Relaxed surfaces of Ti3Hf7Sc6AsTe31 (P3m1)

Miller indices refer to the conventional cell with roughly a = 15.8 Å, c = 6.8 Å. A slab's termination, or an adsorbate's site, needn't be the most stable one. Unless it was free, the lattice is the bulk crystal's, which may come from another functional.

A (0001) slab with CO2H added as an adsorbate (2 As, 1 C, 1 H, 14 Hf, 2 O, 12 Sc, 62 Te and 6 Ti atoms), relaxed in r2SCAN with the first 64 atoms held:
100
Lattice="15.8675 0 0 -7.9337 13.7416 0 0 0 25.3443" pbc="T T F"
Te 5.927 1.154 6.228
Te 9.94 1.154 6.228
Te 3.963 4.556 6.228
Te 11.905 4.556 6.228
Te 5.969 8.032 6.228
Te 9.898 8.032 6.228
Te 1.936 1.117 6.267
Te 13.932 1.117 6.267
Te 0 4.404 6.299
Te 7.934 4.581 6.253
Te -1.964 8.027 6.278
Te 1.964 8.027 6.278
Te 0 11.429 6.278
Te -4.12 11.54 6.299
Te 4.12 11.54 6.299
Te 7.934 11.507 6.267
Ti 0 2.184 7.991
Hf 7.934 2.244 7.987
Hf 3.943 2.276 7.979
Hf 11.925 2.276 7.979
Sc -1.962 5.715 8.015
Sc 1.962 5.715 8.015
Hf 5.91 5.749 7.987
Hf 9.958 5.749 7.987
Sc -3.965 9.185 8.015
Hf 0 9.161 8.049
Sc 3.965 9.185 8.015
Hf 7.934 9.189 7.979
Ti -6.043 12.65 7.991
Sc -2.003 12.583 8.015
Sc 2.003 12.583 8.015
Ti 6.043 12.65 7.991
As 0 0 9.329
Te -1.887 3.304 9.706
Te 1.887 3.304 9.706
Te 5.926 3.421 9.731
Te 9.942 3.421 9.731
Te 7.934 6.899 9.731
Te -6.016 10.455 9.706
Te 6.016 10.455 9.706
Te -4.128 13.724 9.706
Te 4.128 13.724 9.706
Te 7.934 0.036 9.766
Te 0 6.854 9.799
Te 3.998 6.853 9.766
Te 11.869 6.853 9.766
Te -1.998 10.315 9.799
Te 1.998 10.315 9.799
Te 5.928 1.148 13.045
Te 9.94 1.148 13.045
Te 3.958 4.56 13.045
Te 11.909 4.56 13.045
Te 5.964 8.034 13.045
Te 9.904 8.034 13.045
Te 1.927 1.113 13.064
Te 13.94 1.113 13.064
Te 0 4.418 13.112
Te 7.934 4.581 13.069
Te -1.963 8.028 13.096
Te 1.963 8.028 13.096
Te 0 11.428 13.096
Te -4.108 11.533 13.112
Te 4.108 11.533 13.112
Te 7.934 11.516 13.064
Hf 7.936 2.248 14.801
Ti -0.006 2.284 14.76
Hf 3.95 2.269 14.774
Hf 11.925 2.272 14.781
Sc -1.97 5.718 14.849
Sc 1.967 5.73 14.845
Hf 5.914 5.747 14.8
Hf 9.954 5.747 14.8
Sc 3.967 9.178 14.846
Hf 7.933 9.193 14.783
Ti -5.952 12.598 14.769
Ti 5.951 12.588 14.77
Sc -3.969 9.179 14.85
Hf -0.001 9.163 14.887
Sc -1.997 12.587 14.851
Sc 1.998 12.589 14.851
As 7.923 13.733 16.065
Te -1.886 3.286 16.52
Te 1.898 3.31 16.511
Te 5.921 3.418 16.54
Te 9.947 3.418 16.54
Te 7.934 6.905 16.539
Te -6.034 10.469 16.517
Te 6.03 10.469 16.511
Te -4.14 13.734 16.521
Te 4.146 13.731 16.52
Te 7.934 0.046 16.583
Te 11.862 6.848 16.582
Te -0.002 6.853 16.606
Te 4.006 6.85 16.58
Te -2.001 10.316 16.606
Te 2.001 10.316 16.603
H 0.718 1.614 18.131
C 7.945 13.583 18.091
O 7.588 12.586 18.638
O 0.455 0.908 18.75

A (0001) slab with CO2H added as an adsorbate (2 As, 1 C, 1 H, 14 Hf, 2 O, 12 Sc, 62 Te and 6 Ti atoms), relaxed in r2SCAN with the first 64 atoms held:
100
Lattice="15.8675 0 0 -7.9337 13.7416 0 0 0 25.3443" pbc="T T F"
Te 5.927 1.154 6.228
Te 9.94 1.154 6.228
Te 3.963 4.556 6.228
Te 11.905 4.556 6.228
Te 5.969 8.032 6.228
Te 9.898 8.032 6.228
Te 1.936 1.117 6.267
Te 13.932 1.117 6.267
Te 0 4.404 6.299
Te 7.934 4.581 6.253
Te -1.964 8.027 6.278
Te 1.964 8.027 6.278
Te 0 11.429 6.278
Te -4.12 11.54 6.299
Te 4.12 11.54 6.299
Te 7.934 11.507 6.267
Ti 0 2.184 7.991
Hf 7.934 2.244 7.987
Hf 3.943 2.276 7.979
Hf 11.925 2.276 7.979
Sc -1.962 5.715 8.015
Sc 1.962 5.715 8.015
Hf 5.91 5.749 7.987
Hf 9.958 5.749 7.987
Sc -3.965 9.185 8.015
Hf 0 9.161 8.049
Sc 3.965 9.185 8.015
Hf 7.934 9.189 7.979
Ti -6.043 12.65 7.991
Sc -2.003 12.583 8.015
Sc 2.003 12.583 8.015
Ti 6.043 12.65 7.991
As 0 0 9.329
Te -1.887 3.304 9.706
Te 1.887 3.304 9.706
Te 5.926 3.421 9.731
Te 9.942 3.421 9.731
Te 7.934 6.899 9.731
Te -6.016 10.455 9.706
Te 6.016 10.455 9.706
Te -4.128 13.724 9.706
Te 4.128 13.724 9.706
Te 7.934 0.036 9.766
Te 0 6.854 9.799
Te 3.998 6.853 9.766
Te 11.869 6.853 9.766
Te -1.998 10.315 9.799
Te 1.998 10.315 9.799
Te 5.928 1.148 13.045
Te 9.94 1.148 13.045
Te 3.958 4.56 13.045
Te 11.909 4.56 13.045
Te 5.964 8.034 13.045
Te 9.904 8.034 13.045
Te 1.927 1.113 13.064
Te 13.94 1.113 13.064
Te 0 4.418 13.112
Te 7.934 4.581 13.069
Te -1.963 8.028 13.096
Te 1.963 8.028 13.096
Te 0 11.428 13.096
Te -4.108 11.533 13.112
Te 4.108 11.533 13.112
Te 7.934 11.516 13.064
Ti 5.916 12.577 14.746
Hf 7.933 2.249 14.8
Ti 0.007 2.337 14.766
Hf 3.939 2.274 14.786
Hf 11.925 2.274 14.78
Sc 1.975 5.725 14.847
Hf 5.914 5.746 14.8
Hf 9.954 5.747 14.801
Hf 7.932 9.191 14.78
Ti -5.906 12.579 14.766
Sc -1.988 12.589 14.846
Sc -1.97 5.718 14.856
Sc -3.966 9.176 14.856
Hf -0.001 9.16 14.888
Sc 3.967 9.175 14.854
Sc 1.995 12.59 14.854
As 7.914 13.729 16.003
Te -1.88 3.273 16.528
Te 1.895 3.298 16.508
Te 5.922 3.419 16.54
Te 9.947 3.418 16.539
Te 7.933 6.906 16.539
Te -6.039 10.477 16.528
Te 6.033 10.472 16.515
Te -4.129 13.733 16.507
Te 4.152 13.73 16.515
Te 7.935 0.047 16.584
Te 4.008 6.848 16.584
Te 11.861 6.848 16.587
Te 0.001 6.852 16.607
Te -1.999 10.317 16.607
Te 1.999 10.315 16.607
O 7.547 13.512 17.822
O 1.455 0.828 18.614
C 0.423 0.23 18.769
H 7.937 13.72 19.756

A (0001) slab with CO2H added as an adsorbate (2 As, 1 C, 1 H, 14 Hf, 2 O, 12 Sc, 62 Te and 6 Ti atoms), relaxed in r2SCAN with the first 63 atoms held:
100
Lattice="15.8675 0 0 -7.9337 13.7416 0 0 0 25.3443" pbc="T T F"
Te 7.934 0.051 6.249
Te 4.011 6.845 6.249
Te 11.856 6.845 6.249
Te 0 6.851 6.23
Te -2 10.316 6.23
Te 2 10.316 6.23
Te -1.89 3.293 6.329
Te 1.89 3.293 6.329
Te 5.925 3.421 6.293
Te 9.943 3.421 6.293
Te 7.934 6.9 6.293
Te -6.027 10.458 6.329
Te 6.027 10.458 6.329
Te -4.136 13.732 6.329
Te 4.136 13.732 6.329
As 0 0 6.838
Hf 7.934 2.245 8.046
Sc -1.969 5.718 7.994
Sc 1.969 5.718 7.994
Hf 5.911 5.748 8.046
Hf 9.956 5.748 8.046
Sc -3.966 9.177 7.994
Hf 0 9.161 7.958
Sc 3.966 9.177 7.994
Sc -1.997 12.587 7.994
Sc 1.997 12.587 7.994
Ti 0 2.235 8.066
Hf 3.948 2.279 8.055
Hf 11.919 2.279 8.055
Hf 7.934 9.183 8.055
Ti -5.998 12.624 8.066
Ti 5.998 12.624 8.066
Te 0 4.418 9.732
Te -1.963 8.028 9.748
Te 1.963 8.028 9.748
Te 0 11.428 9.748
Te -4.108 11.533 9.732
Te 4.108 11.533 9.732
Te 1.927 1.113 9.78
Te 5.928 1.148 9.799
Te 9.94 1.148 9.799
Te 13.94 1.113 9.78
Te 3.958 4.56 9.799
Te 7.934 4.581 9.776
Te 11.909 4.56 9.799
Te 5.964 8.034 9.799
Te 9.904 8.034 9.799
Te 7.934 11.516 9.78
Te 0 6.854 13.045
Te -1.998 10.315 13.045
Te 1.998 10.315 13.045
Te 7.934 0.036 13.078
Te -1.887 3.304 13.138
Te 1.887 3.304 13.138
Te 5.926 3.421 13.113
Te 9.942 3.421 13.113
Te 3.998 6.853 13.078
Te 7.934 6.899 13.113
Te 11.869 6.853 13.078
Te -6.016 10.455 13.138
Te 6.016 10.455 13.138
Te -4.128 13.724 13.138
Te 4.128 13.724 13.138
As 15.785 0.046 13.454
Ti -6.168 12.72 14.548
Ti -0.084 2.226 14.793
Hf 3.971 2.294 14.834
Sc -1.972 5.702 14.787
Sc 1.973 5.704 14.808
Hf 5.92 5.74 14.841
Hf 0.038 9.136 14.79
Hf 7.933 9.146 14.84
Sc 3.98 9.179 14.807
Sc 2.011 12.596 14.794
Ti 5.965 12.7 14.79
Hf 7.938 2.226 14.86
Hf 11.91 2.285 14.862
Hf 9.98 5.766 14.858
Sc -1.982 12.472 14.878
Sc -3.849 9.278 14.97
O -3.223 11.117 16.027
Te 5.897 1.095 16.598
Te 9.939 1.149 16.617
Te 13.894 1.14 16.58
Te 0.009 4.429 16.554
Te 3.977 4.564 16.612
Te 7.94 4.575 16.573
Te 11.909 4.559 16.615
Te -1.865 7.912 16.556
Te 1.992 8.011 16.554
Te 5.966 8.01 16.613
Te 9.917 8.071 16.597
Te 0.142 11.407 16.569
Te 4.11 11.517 16.56
Te 1.791 1.574 16.792
Te 7.439 11.396 16.804
Te -5.888 12.547 17.265
C -3.173 11.096 17.367
H -2.667 11.97 17.803
O -3.641 10.21 18.034

A (0001) slab (2 As, 14 Hf, 12 Sc, 62 Te and 6 Ti atoms), relaxed in HSE06+D4 with the first 64 atoms held:
96
Lattice="15.8675 0 0 -7.9337 13.7416 0 0 0 25.3443" pbc="T T F"
Te 5.927 1.154 6.228
Te 9.94 1.154 6.228
Te 3.963 4.556 6.228
Te 11.905 4.556 6.228
Te 5.969 8.032 6.228
Te 9.898 8.032 6.228
Te 1.936 1.117 6.267
Te 13.932 1.117 6.267
Te 0 4.404 6.299
Te 7.934 4.581 6.253
Te -1.964 8.027 6.278
Te 1.964 8.027 6.278
Te 0 11.429 6.278
Te -4.12 11.54 6.299
Te 4.12 11.54 6.299
Te 7.934 11.507 6.267
Ti 0 2.184 7.991
Hf 7.934 2.244 7.987
Hf 3.943 2.276 7.979
Hf 11.925 2.276 7.979
Sc -1.962 5.715 8.015
Sc 1.962 5.715 8.015
Hf 5.91 5.749 7.987
Hf 9.958 5.749 7.987
Sc -3.965 9.185 8.015
Hf 0 9.161 8.049
Sc 3.965 9.185 8.015
Hf 7.934 9.189 7.979
Ti -6.043 12.65 7.991
Sc -2.003 12.583 8.015
Sc 2.003 12.583 8.015
Ti 6.043 12.65 7.991
As 0 0 9.329
Te -1.887 3.304 9.706
Te 1.887 3.304 9.706
Te 5.926 3.421 9.731
Te 9.942 3.421 9.731
Te 7.934 6.899 9.731
Te -6.016 10.455 9.706
Te 6.016 10.455 9.706
Te -4.128 13.724 9.706
Te 4.128 13.724 9.706
Te 7.934 0.036 9.766
Te 0 6.854 9.799
Te 3.998 6.853 9.766
Te 11.869 6.853 9.766
Te -1.998 10.315 9.799
Te 1.998 10.315 9.799
Te 5.928 1.148 13.045
Te 9.94 1.148 13.045
Te 3.958 4.56 13.045
Te 11.909 4.56 13.045
Te 5.964 8.034 13.045
Te 9.904 8.034 13.045
Te 1.927 1.113 13.064
Te 13.94 1.113 13.064
Te 0 4.418 13.112
Te 7.934 4.581 13.069
Te -1.963 8.028 13.096
Te 1.963 8.028 13.096
Te 0 11.428 13.096
Te -4.108 11.533 13.112
Te 4.108 11.533 13.112
Te 7.934 11.516 13.064
Ti 0 2.448 14.745
Ti -5.814 12.518 14.745
Ti 5.814 12.518 14.745
Hf 7.934 2.249 14.786
Hf 3.958 2.285 14.764
Hf 11.909 2.285 14.764
Sc -1.979 5.729 14.835
Sc 1.979 5.729 14.835
Hf 5.915 5.746 14.786
Hf 9.953 5.746 14.786
Sc -3.961 9.163 14.835
Sc 3.961 9.163 14.835
Hf 7.934 9.171 14.764
Sc -1.982 12.591 14.835
Sc 1.982 12.591 14.835
Hf 0 9.161 14.872
As 0 0 15.449
Te -1.885 3.284 16.492
Te 1.885 3.284 16.492
Te 5.924 3.42 16.524
Te 9.944 3.42 16.524
Te 7.934 6.901 16.524
Te -6.032 10.467 16.492
Te 6.032 10.467 16.492
Te -4.147 13.732 16.492
Te 4.147 13.732 16.492
Te 7.934 0.046 16.561
Te 0 6.847 16.573
Te 4.006 6.848 16.561
Te 11.861 6.848 16.561
Te -2.004 10.318 16.573
Te 2.004 10.318 16.573

A (0001) slab with CO2H added as an adsorbate (2 As, 1 C, 1 H, 14 Hf, 2 O, 12 Sc, 62 Te and 6 Ti atoms), relaxed in HSE06+D4 with the first 64 atoms held:
100
Lattice="15.8675 0 0 -7.9337 13.7416 0 0 0 25.3443" pbc="T T F"
Te 5.927 1.154 6.228
Te 9.94 1.154 6.228
Te 3.963 4.556 6.228
Te 11.905 4.556 6.228
Te 5.969 8.032 6.228
Te 9.898 8.032 6.228
Te 1.936 1.117 6.267
Te 13.932 1.117 6.267
Te 0 4.404 6.299
Te 7.934 4.581 6.253
Te -1.964 8.027 6.278
Te 1.964 8.027 6.278
Te 0 11.429 6.278
Te -4.12 11.54 6.299
Te 4.12 11.54 6.299
Te 7.934 11.507 6.267
Ti 0 2.184 7.991
Hf 7.934 2.244 7.987
Hf 3.943 2.276 7.979
Hf 11.925 2.276 7.979
Sc -1.962 5.715 8.015
Sc 1.962 5.715 8.015
Hf 5.91 5.749 7.987
Hf 9.958 5.749 7.987
Sc -3.965 9.185 8.015
Hf 0 9.161 8.049
Sc 3.965 9.185 8.015
Hf 7.934 9.189 7.979
Ti -6.043 12.65 7.991
Sc -2.003 12.583 8.015
Sc 2.003 12.583 8.015
Ti 6.043 12.65 7.991
As 0 0 9.329
Te -1.887 3.304 9.706
Te 1.887 3.304 9.706
Te 5.926 3.421 9.731
Te 9.942 3.421 9.731
Te 7.934 6.899 9.731
Te -6.016 10.455 9.706
Te 6.016 10.455 9.706
Te -4.128 13.724 9.706
Te 4.128 13.724 9.706
Te 7.934 0.036 9.766
Te 0 6.854 9.799
Te 3.998 6.853 9.766
Te 11.869 6.853 9.766
Te -1.998 10.315 9.799
Te 1.998 10.315 9.799
Te 5.928 1.148 13.045
Te 9.94 1.148 13.045
Te 3.958 4.56 13.045
Te 11.909 4.56 13.045
Te 5.964 8.034 13.045
Te 9.904 8.034 13.045
Te 1.927 1.113 13.064
Te 13.94 1.113 13.064
Te 0 4.418 13.112
Te 7.934 4.581 13.069
Te -1.963 8.028 13.096
Te 1.963 8.028 13.096
Te 0 11.428 13.096
Te -4.108 11.533 13.112
Te 4.108 11.533 13.112
Te 7.934 11.516 13.064
Ti -0.004 2.289 14.726
Ti -5.949 12.598 14.733
Ti 5.948 12.588 14.733
Hf 7.936 2.249 14.787
Hf 3.956 2.272 14.756
Hf 11.919 2.275 14.762
Sc -1.972 5.717 14.824
Sc 1.969 5.728 14.819
Hf 5.915 5.746 14.786
Hf 9.953 5.746 14.787
Sc -3.972 9.178 14.825
Sc 3.97 9.176 14.82
Hf 7.933 9.187 14.765
Sc -1.998 12.59 14.825
Sc 1.998 12.592 14.825
Hf -0.001 9.163 14.871
As 7.924 13.734 16.004
Te 7.934 0.038 16.546
Te -1.869 3.274 16.477
Te 1.882 3.3 16.467
Te 5.918 3.415 16.519
Te 9.951 3.416 16.519
Te 3.998 6.853 16.543
Te 7.933 6.909 16.518
Te 11.869 6.852 16.544
Te -6.035 10.492 16.473
Te 6.03 10.489 16.467
Te -4.159 13.724 16.479
Te 4.165 13.721 16.477
Te -0.002 6.841 16.562
Te -2.011 10.322 16.561
Te 2.012 10.323 16.557
C 7.946 13.581 18.015
H 0.659 1.628 18.069
O 7.623 12.572 18.55
O 0.413 0.911 18.678

A (0001) slab with CO2H added as an adsorbate (2 As, 1 C, 1 H, 14 Hf, 2 O, 12 Sc, 62 Te and 6 Ti atoms), relaxed in HSE06+D4 with the first 64 atoms held:
100
Lattice="15.8675 0 0 -7.9337 13.7416 0 0 0 25.3443" pbc="T T F"
Te 5.927 1.154 6.228
Te 9.94 1.154 6.228
Te 3.963 4.556 6.228
Te 11.905 4.556 6.228
Te 5.969 8.032 6.228
Te 9.898 8.032 6.228
Te 1.936 1.117 6.267
Te 13.932 1.117 6.267
Te 0 4.404 6.299
Te 7.934 4.581 6.253
Te -1.964 8.027 6.278
Te 1.964 8.027 6.278
Te 0 11.429 6.278
Te -4.12 11.54 6.299
Te 4.12 11.54 6.299
Te 7.934 11.507 6.267
Ti 0 2.184 7.991
Hf 7.934 2.244 7.987
Hf 3.943 2.276 7.979
Hf 11.925 2.276 7.979
Sc -1.962 5.715 8.015
Sc 1.962 5.715 8.015
Hf 5.91 5.749 7.987
Hf 9.958 5.749 7.987
Sc -3.965 9.185 8.015
Hf 0 9.161 8.049
Sc 3.965 9.185 8.015
Hf 7.934 9.189 7.979
Ti -6.043 12.65 7.991
Sc -2.003 12.583 8.015
Sc 2.003 12.583 8.015
Ti 6.043 12.65 7.991
As 0 0 9.329
Te -1.887 3.304 9.706
Te 1.887 3.304 9.706
Te 5.926 3.421 9.731
Te 9.942 3.421 9.731
Te 7.934 6.899 9.731
Te -6.016 10.455 9.706
Te 6.016 10.455 9.706
Te -4.128 13.724 9.706
Te 4.128 13.724 9.706
Te 7.934 0.036 9.766
Te 0 6.854 9.799
Te 3.998 6.853 9.766
Te 11.869 6.853 9.766
Te -1.998 10.315 9.799
Te 1.998 10.315 9.799
Te 5.928 1.148 13.045
Te 9.94 1.148 13.045
Te 3.958 4.56 13.045
Te 11.909 4.56 13.045
Te 5.964 8.034 13.045
Te 9.904 8.034 13.045
Te 1.927 1.113 13.064
Te 13.94 1.113 13.064
Te 0 4.418 13.112
Te 7.934 4.581 13.069
Te -1.963 8.028 13.096
Te 1.963 8.028 13.096
Te 0 11.428 13.096
Te -4.108 11.533 13.112
Te 4.108 11.533 13.112
Te 7.934 11.516 13.064
Ti 0.007 2.338 14.73
Ti -5.905 12.579 14.73
Ti 5.913 12.574 14.71
Hf 3.945 2.277 14.767
Hf 7.933 2.25 14.786
Hf 11.919 2.277 14.761
Sc -1.973 5.717 14.831
Sc 1.977 5.724 14.821
Hf 5.915 5.745 14.786
Hf 9.953 5.746 14.788
Sc -3.97 9.175 14.83
Sc 3.969 9.173 14.829
Hf 7.932 9.184 14.761
Sc -1.988 12.592 14.82
Sc 1.995 12.593 14.829
Hf -0.001 9.16 14.873
As 7.91 13.728 15.943
Te 7.935 0.039 16.547
Te -1.861 3.259 16.486
Te 1.877 3.288 16.465
Te 5.917 3.416 16.519
Te 9.95 3.415 16.518
Te 4.001 6.852 16.547
Te 7.933 6.91 16.518
Te 11.867 6.852 16.55
Te -6.043 10.501 16.486
Te 6.034 10.492 16.473
Te -4.147 13.723 16.464
Te 4.171 13.721 16.473
Te 0.001 6.839 16.563
Te -2.011 10.323 16.563
Te 2.01 10.322 16.563
O 7.554 13.525 17.749
O 1.456 0.828 18.531
C 0.424 0.241 18.69
H 0.005 0.006 19.68
